Relaxed structures from a DFT study of Cu on Ga's site in GaN (P63mc)

They can include metastable forms, forms that only their symmetry keeps from distorting, and reference structures, such as a clean host or a free molecule. Many lattices were held, and may come from another functional. Learned potentials proposed many of the starting structures, and made any amorphous part.

A supercell with the defect (1 Cu, 77 Ga and 78 N atoms, net moment 2 μB), relaxed in HSE06:
156
Lattice="11.1438 -2.7574 5.1846 -1.592 -8.2721 10.3692 6.3679 -5.5148 -10.3692" pbc="T T T"
N 7.966 -6.45 -8.411
Ga 6.371 -7.359 -7.773
N 6.37 -7.355 -5.82
N 9.559 -7.354 -5.82
N 12.751 -7.348 -5.821
N 4.779 -4.594 -5.836
Ga 6.367 -9.193 -5.181
Ga 4.777 -6.433 -5.189
Ga 7.962 -6.435 -5.188
Ga 11.15 -6.433 -5.184
N 6.365 -9.191 -3.227
N 9.549 -9.194 -3.228
N 12.736 -9.19 -3.23
N 15.924 -9.196 -3.229
N 4.776 -6.433 -3.234
N 7.96 -6.433 -3.233
N 11.144 -6.434 -3.231
N 3.186 -3.68 -3.236
N 6.369 -3.676 -3.237
Ga 4.767 -10.102 -2.58
Ga 7.955 -10.113 -2.589
Ga 11.143 -10.11 -2.593
Ga 14.327 -10.111 -2.593
Ga 6.367 -7.352 -2.593
Ga 9.551 -7.354 -2.594
Ga 12.736 -7.352 -2.594
Ga 15.918 -7.356 -2.611
Ga 4.778 -4.596 -2.595
Ga 7.959 -4.595 -2.594
N 6.39 -12.929 -0.628
N 7.949 -10.116 -0.635
N 11.141 -10.11 -0.639
N 14.327 -10.108 -0.64
N 4.741 -10.046 -0.635
N 9.551 -7.355 -0.639
N 12.736 -7.353 -0.641
N 3.172 -7.329 -0.64
N 6.371 -7.346 -0.639
N 4.783 -4.597 -0.64
N 7.964 -4.593 -0.639
N 11.143 -4.596 -0.639
N 3.198 -1.858 -0.639
Ga 7.951 -11.957 0.003
Cu 4.825 -11.914 -0.038
Ga 11.142 -11.949 -0.001
Ga 14.327 -11.946 -0.002
Ga 6.358 -9.188 0
Ga 9.545 -9.194 -0.002
Ga 12.734 -9.191 -0.002
Ga 4.776 -6.433 -0.002
Ga 7.962 -6.431 0
Ga 11.143 -6.435 -0.002
Ga 14.33 -6.435 -0.005
Ga 3.19 -3.687 0
Ga 6.371 -3.676 0
Ga 1.602 -0.947 0.004
N 14.323 -11.943 1.95
N 9.557 -14.709 1.955
N 7.963 -11.951 1.955
N 4.783 -11.949 1.951
N 11.143 -11.948 1.953
N 3.176 -9.181 1.956
N 6.369 -9.186 1.954
N 9.549 -9.192 1.953
N 12.732 -9.19 1.951
N 1.588 -6.432 1.956
N 4.776 -6.433 1.954
N 7.962 -6.43 1.955
N 11.143 -6.436 1.952
N 3.187 -3.682 1.956
N 6.372 -3.675 1.955
N 9.557 -3.672 1.957
Ga 6.376 -12.881 2.573
Ga 9.554 -12.87 2.591
Ga 12.736 -12.862 2.592
Ga 4.771 -10.099 2.57
Ga 7.957 -10.112 2.59
Ga 11.141 -10.109 2.591
Ga 14.325 -10.106 2.592
Ga 9.551 -7.354 2.591
Ga 12.736 -7.353 2.59
Ga 3.182 -7.346 2.595
Ga 6.369 -7.349 2.591
Ga 1.592 -4.596 2.595
Ga 4.78 -4.596 2.593
Ga 7.965 -4.592 2.593
Ga 11.147 -4.6 2.593
Ga 3.192 -1.846 2.595
Ga 6.375 -1.837 2.593
N 14.328 -15.631 4.549
N 6.366 -12.87 4.534
N 9.55 -12.868 4.546
N 12.73 -12.856 4.546
N 1.592 -10.11 4.546
N 4.775 -10.111 4.532
N 7.957 -10.111 4.544
N 11.139 -10.107 4.546
N 9.55 -7.355 4.546
N 3.184 -7.35 4.549
N 6.369 -7.349 4.546
N 12.735 -7.349 4.545
N 4.782 -4.592 4.548
N 7.97 -4.589 4.548
N 11.148 -4.608 4.546
N 1.593 -4.596 4.551
Ga 12.749 -14.685 5.19
Ga 4.777 -11.948 5.176
Ga 7.957 -11.949 5.179
Ga 11.138 -11.944 5.184
Ga 14.314 -11.924 5.185
Ga 3.185 -9.191 5.181
Ga 6.366 -9.191 5.178
Ga 9.548 -9.192 5.184
Ga 12.729 -9.183 5.185
Ga 1.59 -6.435 5.19
Ga 4.777 -6.431 5.186
Ga 7.962 -6.432 5.184
Ga 11.143 -6.44 5.185
Ga 3.186 -3.678 5.187
Ga 6.376 -3.672 5.185
Ga 9.574 -3.68 5.191
N 12.736 -14.702 7.139
N 7.958 -11.949 7.135
N 11.141 -11.947 7.139
N 3.185 -9.193 7.136
N 6.367 -9.192 7.134
N 9.549 -9.192 7.138
N 1.588 -6.438 7.145
N 4.775 -6.434 7.14
N 7.959 -6.434 7.138
N 11.143 -6.437 7.14
Ga 9.55 -12.867 7.775
Ga 12.734 -12.863 7.778
Ga 1.594 -10.115 7.776
Ga 4.777 -10.111 7.775
Ga 7.958 -10.111 7.775
Ga 11.142 -10.109 7.778
Ga -0.003 -7.362 7.789
Ga 3.182 -7.355 7.778
Ga 6.367 -7.354 7.775
Ga 9.551 -7.354 7.777
N 4.782 -10.11 9.731
N 7.963 -10.108 9.731
N 11.144 -10.111 9.732
N 3.183 -7.356 9.732
N 6.368 -7.353 9.73
N 9.552 -7.352 9.731
Ga 7.963 -11.946 10.369
Ga 11.143 -11.95 10.369
Ga 3.186 -9.195 10.368
Ga 6.371 -9.19 10.369
Ga 9.555 -9.188 10.37
N 11.145 -11.954 12.322
N 6.376 -9.189 12.327
N 9.559 -9.185 12.325
Ga 7.975 -10.102 12.957
